Relaxed structures: ZrAuGe2

One point defect at a time was put into ZrAuGe2: Au-on-Ge antisite (next to 4 Au and 4 Zr); Au interstitial. The perfect cell has 32 atoms. Its lattice was held, and the atoms relaxed.

A neutral Au-on-Ge antisite (next to 4 Au and 4 Zr) in ZrAuGe2 (C2/m), 32-atom cell, relaxed in r2SCAN:
32
Lattice="0 7.8249 0 -7.8249 0 0 -1.9562 1.9562 9.4706" pbc="T T T"
Au -1.953 3.895 0.1
Au -7.808 5.865 0.1
Au -3.923 5.865 0.108
Au -1.953 7.835 0.108
Ge -5.881 1.969 1.901
Ge -1.946 1.963 1.986
Ge -5.876 5.859 1.986
Ge -1.952 5.864 2.069
Zr -3.938 7.851 2.516
Zr -7.813 3.901 2.596
Zr -3.926 3.896 2.553
Zr -7.809 7.839 2.553
Ge -3.918 1.945 4.728
Ge -3.931 5.885 4.716
Ge -5.858 7.83 4.728
Ge -1.972 7.843 4.716
Ge -7.823 1.969 4.8
Ge -5.882 3.91 4.8
Ge -1.945 3.901 4.785
Ge -7.814 5.857 4.785
Zr -5.762 1.849 6.936
Zr -2.064 1.856 6.925
Zr -5.769 5.976 6.925
Zr -2.056 5.968 6.9
Au -7.821 3.909 7.218
Ge -3.914 3.916 7.479
Ge -7.829 7.826 7.479
Ge -3.907 7.82 7.614
Au -7.819 1.966 9.359
Au -5.879 3.906 9.359
Au -1.938 3.908 9.351
Au -7.821 5.851 9.351

A neutral Au-on-Ge antisite (next to 4 Au and 4 Zr) in ZrAuGe2 (C2/m), 32-atom cell, relaxed in PBEsol:
32
Lattice="-0.0001 7.8069 0.0001 -7.8069 0.0001 -0.0001 -1.9517 1.9518 9.26" pbc="T T T"
Au -1.95 3.89 0.058
Au -7.794 5.854 0.058
Au -3.913 5.854 0.066
Au -1.95 7.817 0.066
Ge -5.864 1.96 1.931
Ge -1.943 1.957 1.961
Ge -5.861 5.847 1.961
Ge -1.947 5.85 2.024
Zr -3.917 7.82 2.446
Zr -7.801 3.898 2.502
Zr -3.91 3.896 2.474
Zr -7.799 7.813 2.474
Ge -3.904 1.947 4.62
Ge -3.918 5.867 4.614
Ge -5.85 7.808 4.62
Ge -1.963 7.822 4.614
Ge -7.807 1.968 4.689
Ge -5.872 3.904 4.689
Ge -1.939 3.895 4.679
Ge -7.798 5.842 4.679
Zr -5.767 1.863 6.795
Zr -2.04 1.867 6.794
Zr -5.77 5.944 6.794
Zr -2.035 5.939 6.774
Au -7.803 3.9 7.088
Ge -3.904 3.905 7.276
Ge -7.808 7.808 7.276
Ge -3.901 7.805 7.374
Au -7.804 1.963 9.196
Au -9.743 3.902 9.188
Au -5.867 3.9 9.196
Au -7.805 5.839 9.188

A neutral Au interstitial in ZrAuGe2 (C2/m), 32-atom cell, relaxed in r2SCAN:
33
Lattice="0 7.8249 0 -7.8249 0 0 -1.9562 1.9562 9.4706" pbc="T T T"
Au -3.875 1.952 0.05
Au -0.035 1.963 0.05
Au -5.876 3.947 0.05
Au -5.865 7.787 0.05
Ge -1.956 5.868 1.926
Ge -5.871 1.958 2.023
Ge -1.954 1.955 1.95
Ge -5.867 5.866 1.95
Zr -7.831 3.919 2.481
Zr -3.901 3.92 2.47
Zr -7.832 7.813 2.47
Zr -3.906 7.818 2.573
Ge -7.829 1.575 4.669
Ge -3.903 1.897 4.74
Ge -5.488 3.916 4.669
Ge -2.335 3.916 4.685
Ge -3.917 5.93 4.749
Ge -7.829 6.247 4.685
Ge -5.81 7.815 4.74
Ge -2.017 7.83 4.749
Au -7.82 3.908 5.441
Zr -5.833 1.92 6.901
Zr -1.995 1.921 6.922
Zr -5.834 5.908 6.922
Zr -1.995 5.908 6.914
Ge -3.916 3.915 7.481
Ge -7.828 7.828 7.481
Ge -3.916 7.828 7.476
Ge -7.824 3.911 7.908
Au -3.908 5.879 9.435
Au -5.858 7.823 9.427
Au -1.966 7.82 9.435
Au -3.911 9.771 9.427

A neutral Au interstitial in ZrAuGe2 (C2/m), 32-atom cell, relaxed in PBEsol:
33
Lattice="-0.0001 7.8069 0.0001 -7.8069 0.0001 -0.0001 -1.9517 1.9518 9.26" pbc="T T T"
Au -3.856 1.947 0.062
Au -0.045 1.962 0.059
Au -5.865 3.948 0.059
Au -5.851 7.76 0.062
Ge -1.953 5.856 1.921
Ge -5.858 1.955 2.017
Ge -1.951 1.952 1.958
Ge -5.856 5.854 1.958
Zr -7.818 3.914 2.406
Zr -3.889 3.918 2.385
Zr -7.822 7.793 2.385
Zr -3.894 7.798 2.487
Ge -7.808 1.575 4.557
Ge -3.893 1.881 4.627
Ge -5.479 3.905 4.557
Ge -2.326 3.907 4.575
Ge -3.906 5.926 4.64
Ge -7.811 6.23 4.575
Ge -5.784 7.796 4.627
Ge -2.023 7.809 4.64
Au -7.803 3.899 5.324
Zr -5.834 1.93 6.764
Zr -1.975 1.931 6.786
Zr -5.835 5.878 6.786
Zr -1.975 5.878 6.78
Ge -3.906 3.905 7.278
Ge -7.808 7.809 7.278
Ge -3.906 7.81 7.262
Ge -7.804 3.901 7.754
Au -3.899 5.87 9.214
Au -5.841 7.805 9.206
Au -1.966 7.803 9.214
Au -3.901 9.745 9.206
